Relaxed structures: Pm-3m SrMg(111) on P63mc PbI2(0001) [4H polytype]

4 cells of SrMg(111) on 7 of PbI2(0001), with [1-10] along [5-4-10]; the film is strained by +2.3% and +2.3% in the plane and −0.6% along its normal. The learned potential PET-MAD placed the film on the substrate, for up to three pairs of terminations. DFT then relaxed up to 6 Å on each side of the interface, with the rest of the substrate held and the rest of the film rigid, and the same atoms of each slab alone.

The interface (56 I, 20 Mg, 28 Pb and 20 Sr atoms), relaxed in r2SCAN+rVV10:
124
Lattice="-2.2849 11.8724 0 -9.1394 -7.915 0 0 0 51.2" pbc="T T F"
I -9.142 -5.281 6.599
I -6.857 -1.323 6.599
I -2.287 -1.323 6.599
I -9.142 2.634 6.599
I -4.572 2.634 6.599
I -6.857 6.591 6.599
I -2.287 6.591 6.599
Pb -9.14 -2.643 8.484
Pb -4.57 -2.643 8.484
Pb -6.855 1.314 8.484
Pb -2.286 1.314 8.484
Pb -9.14 5.271 8.484
Pb -4.57 5.271 8.484
Pb -2.286 9.229 8.484
I -6.858 -3.962 10.361
I -9.143 -0.005 10.361
I -4.574 -0.005 10.361
I -0.004 -0.005 10.361
I -6.858 3.953 10.361
I -2.289 3.953 10.361
I -4.574 7.91 10.361
I -9.139 -2.638 13.69
I -4.57 -2.638 13.69
I -6.855 1.319 13.69
I -2.285 1.319 13.69
I -9.139 5.277 13.69
I -4.57 5.277 13.69
I -2.285 9.234 13.69
Pb -9.139 -5.277 15.572
Pb -6.855 -1.319 15.572
Pb -2.285 -1.319 15.572
Pb -9.139 2.638 15.572
Pb -4.57 2.638 15.572
Pb -6.855 6.596 15.572
Pb -2.285 6.596 15.572
I -6.855 -3.958 17.453
I -9.139 0 17.453
I -4.57 0 17.453
I 0 0 17.453
I -6.855 3.958 17.453
I -2.285 3.958 17.453
I -4.57 7.915 17.453
I -9.139 -5.277 20.75
I -6.855 -1.319 20.75
I -2.285 -1.319 20.75
I -9.139 2.638 20.75
I -4.57 2.638 20.75
I -6.855 6.596 20.75
I -2.285 6.596 20.75
Pb -9.139 -2.638 22.633
Pb -4.57 -2.638 22.633
Pb -6.855 1.319 22.633
Pb -2.285 1.319 22.633
Pb -9.139 5.277 22.633
Pb -4.57 5.277 22.633
Pb -2.285 9.234 22.633
I -6.855 -3.958 24.513
I -9.139 0 24.513
I -4.57 0 24.513
I 0 0 24.513
I -6.855 3.958 24.513
I -2.285 3.958 24.513
I -4.57 7.915 24.513
I -4.446 -2.703 27.681
I -2.605 1.694 27.735
I -6.841 1.242 27.778
I -8.51 -2.853 27.89
I -9.452 4.933 27.963
I -2.014 8.299 28.576
Pb -9.476 -5.576 29.401
I -5.223 5.404 29.533
Pb -7.643 7.04 29.582
Pb -8.787 1.781 30.003
Pb -9.883 -1.766 30.213
Pb -5.134 1.372 30.233
Pb -4.476 -1.591 30.494
I -0.803 -0.393 30.916
Pb -7.314 -0.599 31.764
I -7.487 5.378 33.111
I -8.616 -4.261 33.244
I -3.52 4.067 33.21
I -4.294 8.035 33.235
Sr -5.376 -3.142 33.527
I -3.828 -0.01 33.537
I -9.769 2.004 33.565
Sr -10.396 -1.331 33.739
Sr -6.371 2.263 33.657
Sr -0.526 0.553 33.92
Mg -7.326 -0.757 35.664
Mg -2.829 3.15 35.895
Mg -8.487 5.139 35.875
Mg -3.889 9.137 35.889
Sr -5.051 5.85 35.969
Sr -8.488 -4.034 36.645
Sr -3.952 -0.121 36.767
Sr -9.593 1.859 36.782
Mg -5.004 -3.497 37.412
Mg -6.144 2.668 37.413
Mg -1.747 6.472 37.467
Mg -0.489 0.562 37.585
Sr -7.334 -0.743 39.087
Sr -2.757 3.229 39.174
Sr -8.464 5.211 39.159
Sr -3.908 9.153 39.177
Mg -8.467 -4.024 40.175
Mg -3.898 -0.067 40.175
Mg -9.61 1.912 40.175
Mg -5.04 5.869 40.175
Sr -5.042 -3.366 41.309
Sr -0.472 0.591 41.309
Sr -6.184 2.57 41.309
Sr -1.614 6.528 41.309
Mg -7.322 -0.731 42.767
Mg -2.752 3.226 42.767
Mg -8.465 5.205 42.767
Mg -3.895 9.162 42.767
Sr -8.467 -4.029 43.751
Sr -3.898 -0.072 43.751
Sr -9.61 1.907 43.751
Sr -5.04 5.864 43.751
Mg -5.044 -3.37 44.597
Mg -0.475 0.587 44.597
Mg -6.187 2.566 44.597
Mg -1.617 6.524 44.597

The strained slab of Pm-3m SrMg(111) alone (20 Mg and 20 Sr atoms), relaxed in r2SCAN+rVV10:
40
Lattice="-2.2849 11.8724 0 -9.1394 -7.915 0 0 0 24" pbc="T T F"
Sr -5.032 -3.393 6.784
Sr -0.461 0.564 6.785
Sr -6.175 2.54 6.784
Sr -1.601 6.5 6.784
Mg -7.316 -0.76 8.133
Mg -2.748 3.199 8.134
Mg -8.459 5.177 8.135
Mg -3.89 9.135 8.134
Sr -8.458 -4.054 9.204
Sr -3.888 -0.096 9.204
Sr -9.6 1.882 9.204
Sr -5.031 5.84 9.203
Mg -5.029 -3.394 10.294
Mg -0.46 0.564 10.294
Mg -6.171 2.544 10.294
Mg -1.603 6.5 10.294
Sr -7.315 -0.753 11.656
Sr -2.745 3.204 11.658
Sr -8.457 5.183 11.658
Sr -3.887 9.14 11.658
Mg -8.46 -4.059 12.765
Mg -3.89 -0.101 12.765
Mg -9.602 1.877 12.765
Mg -5.033 5.835 12.765
Sr -5.034 -3.401 13.899
Sr -0.464 0.557 13.899
Sr -6.176 2.536 13.899
Sr -1.607 6.493 13.899
Mg -7.315 -0.766 15.357
Mg -2.745 3.192 15.357
Mg -8.457 5.17 15.357
Mg -3.888 9.128 15.357
Sr -8.46 -4.064 16.341
Sr -3.89 -0.106 16.341
Sr -9.602 1.872 16.341
Sr -5.033 5.83 16.341
Mg -5.037 -3.405 17.188
Mg -0.467 0.553 17.188
Mg -6.179 2.532 17.188
Mg -1.61 6.489 17.188

The interface (56 I, 20 Mg, 28 Pb and 20 Sr atoms), relaxed in r2SCAN+rVV10:
124
Lattice="-2.2849 11.8724 0 -9.1394 -7.915 0 0 0 51.84" pbc="T T F"
I -9.142 -5.281 6.755
I -6.857 -1.323 6.755
I -2.287 -1.323 6.755
I -9.142 2.634 6.755
I -4.572 2.634 6.755
I -6.857 6.591 6.755
I -2.287 6.591 6.755
Pb -9.14 -2.643 8.64
Pb -4.57 -2.643 8.64
Pb -6.855 1.314 8.64
Pb -2.286 1.314 8.64
Pb -9.14 5.271 8.64
Pb -4.57 5.271 8.64
Pb -2.286 9.229 8.64
I -6.858 -3.962 10.518
I -9.143 -0.005 10.518
I -4.574 -0.005 10.518
I -0.004 -0.005 10.518
I -6.858 3.953 10.518
I -2.289 3.953 10.518
I -4.574 7.91 10.518
I -9.139 -2.638 13.846
I -4.57 -2.638 13.846
I -6.855 1.319 13.846
I -2.285 1.319 13.846
I -9.139 5.277 13.846
I -4.57 5.277 13.846
I -2.285 9.234 13.846
Pb -9.139 -5.277 15.728
Pb -6.855 -1.319 15.728
Pb -2.285 -1.319 15.728
Pb -9.139 2.638 15.728
Pb -4.57 2.638 15.728
Pb -6.855 6.596 15.728
Pb -2.285 6.596 15.728
I -6.855 -3.958 17.609
I -9.139 0 17.609
I -4.57 0 17.609
I 0 0 17.609
I -6.855 3.958 17.609
I -2.285 3.958 17.609
I -4.57 7.915 17.609
I -9.139 -5.277 20.907
I -6.855 -1.319 20.907
I -2.285 -1.319 20.907
I -9.139 2.638 20.907
I -4.57 2.638 20.907
I -6.855 6.596 20.907
I -2.285 6.596 20.907
Pb -9.139 -2.638 22.789
Pb -4.57 -2.638 22.789
Pb -6.855 1.319 22.789
Pb -2.285 1.319 22.789
Pb -9.139 5.277 22.789
Pb -4.57 5.277 22.789
Pb -2.285 9.234 22.789
I -6.855 -3.958 24.67
I -9.139 0 24.67
I -4.57 0 24.67
I 0 0 24.67
I -6.855 3.958 24.67
I -2.285 3.958 24.67
I -4.57 7.915 24.67
I -6.927 1.49 27.646
I -4.213 -2.424 27.934
I -9.505 -2.765 27.95
I -1.934 1.182 28.211
I -2.258 9.276 28.236
I -8.992 5.681 28.463
I -4.571 5.452 28.599
Pb -9.176 -5.085 29.849
Pb -6.987 -0.7 29.821
Pb -6.594 7.076 29.858
Pb -10.416 -0.653 30.075
Pb -3.544 -0.526 30.269
Pb -8.48 2.063 30.333
Pb -5.392 2.059 30.327
I -6.686 -2.978 32.441
I -0.19 0.154 32.582
I -1.967 4.412 32.859
I -7.159 4.787 32.9
I -4.313 7.92 32.86
I -9.038 0.606 33.532
I -4.639 1.363 33.577
Mg -4.481 4.373 34.274
Sr -4.828 -4.148 34.843
Mg -9.668 4.869 34.754
Mg -4.024 10.055 34.836
Mg -7.387 -1.52 34.853
Sr -1.638 1.753 34.981
Sr -2.08 6.747 35.364
Sr -7.085 2.432 35.554
Mg -4.67 -0.641 36.572
Mg -8.504 -3.844 36.726
Mg -10.657 2.48 36.762
Mg -5.382 5.573 36.987
Sr -8.984 5.294 38.049
Sr -8.043 -0.566 38.109
Sr -3.346 3.246 38.081
Sr -4.526 9.161 38.078
Mg -5.722 -3.214 38.736
Mg -1.027 0.617 38.777
Mg -6.748 2.747 39.112
Mg -2.323 6.574 39.068
Sr -9.09 -3.955 40.335
Sr -4.52 0.002 40.335
Sr -10.232 1.981 40.335
Sr -5.663 5.939 40.335
Mg -7.946 -0.656 41.597
Mg -3.376 3.301 41.597
Mg -9.088 5.28 41.597
Mg -4.518 9.238 41.597
Sr -5.661 -3.294 42.769
Sr -1.091 0.664 42.769
Sr -6.803 2.643 42.769
Sr -2.233 6.6 42.769
Mg -9.088 -3.952 43.826
Mg -4.518 0.006 43.826
Mg -10.23 1.985 43.826
Mg -5.661 5.942 43.826
Sr -7.947 -0.658 45.101
Sr -3.377 3.299 45.101
Sr -9.089 5.278 45.101
Sr -4.519 9.236 45.101

The strained slab of Pm-3m SrMg(111) alone (20 Mg and 20 Sr atoms), relaxed in r2SCAN+rVV10:
40
Lattice="-2.2849 11.8724 0 -9.1394 -7.915 0 0 0 24" pbc="T T F"
Mg -7.744 -0.893 6.932
Mg -3.591 3.533 6.9
Mg -9.248 5.184 6.902
Mg -4.358 9.367 6.902
Sr -5.483 -3.469 7.626
Sr -1.253 0.848 7.657
Sr -6.915 2.565 7.665
Sr -2.134 6.678 7.681
Mg -8.943 -3.874 8.59
Mg -4.621 -0.087 8.609
Mg -10.389 2.17 8.585
Mg -5.541 5.802 8.632
Sr -7.99 -0.601 10.149
Sr -3.351 3.292 10.139
Sr -9.075 5.305 10.135
Sr -4.538 9.238 10.137
Mg -5.704 -3.237 11.21
Mg -1.067 0.651 11.239
Mg -6.781 2.678 11.245
Mg -2.27 6.605 11.259
Sr -9.097 -3.929 12.396
Sr -4.527 0.028 12.396
Sr -10.239 2.007 12.396
Sr -5.67 5.965 12.396
Mg -7.952 -0.63 13.658
Mg -3.383 3.327 13.658
Mg -9.095 5.306 13.658
Mg -4.525 9.264 13.658
Sr -5.668 -3.268 14.829
Sr -1.098 0.69 14.829
Sr -6.81 2.669 14.829
Sr -2.24 6.626 14.829
Mg -9.095 -3.926 15.886
Mg -4.525 0.032 15.886
Mg -10.237 2.011 15.886
Mg -5.668 5.968 15.886
Sr -7.954 -0.632 17.162
Sr -3.384 3.325 17.162
Sr -9.096 5.304 17.162
Sr -4.526 9.262 17.162
